Relaxed crystal structures

Ca2Bi10O17 (P1), relaxed in r2SCAN+rVV10:
{"group": "P1", "cell": {"a": 7.365, "b": 7.161, "c": 9.818, "alpha": 94.36, "beta": 103.15, "gamma": 104.34}, "sites": [["Ca", "1a", 0, 0, 0], ["Ca", "1a", 0.6227, 0.5106, 0.9799], ["Bi", "1a", 0.2355, 0.1349, 0.6963], ["Bi", "1a", 0.2123, 0.6278, 0.6357], ["Bi", "1a", 0.3117, 0.895, 0.3042], ["Bi", "1a", 0.4164, 0.4034, 0.3036], ["Bi", "1a", 0.5182, 1.0058, 1.0177], ["Bi", "1a", 0.6837, 0.1564, 0.6322], ["Bi", "1a", 0.7681, 0.6712, 0.6896], ["Bi", "1a", 0.8203, 0.8345, 0.3311], ["Bi", "1a", 0.9201, 0.3176, 0.2816], ["Bi", "1a", 1.1359, 0.518, 0.9833], ["O", "1a", 0.0316, 0.8154, 0.6373], ["O", "1a", 0.1451, 0.1606, 0.2268], ["O", "1a", 0.1579, 0.5546, 0.2726], ["O", "1a", 0.2424, 0.8179, 0.0822], ["O", "1a", 0.409, 0.4861, 0.1106], ["O", "1a", 0.2692, 0.1425, 0.9085], ["O", "1a", 0.3324, 0.6226, 0.8504], ["O", "1a", 0.3972, 0.9358, 0.6552], ["O", "1a", 0.5492, 0.3247, 0.7452], ["O", "1a", 0.5547, 0.7815, 0.3839], ["O", "1a", 0.5287, 0.1204, 0.2334], ["O", "1a", 0.7673, 0.5376, 0.3114], ["O", "1a", 0.7396, 0.8422, 0.1142], ["O", "1a", 0.7878, 0.2764, 0.0649], ["O", "1a", 0.8258, 0.0154, 0.7759], ["O", "1a", 0.8816, 0.6788, 0.9007], ["O", "1a", 0.9264, 0.4404, 0.6709]]}
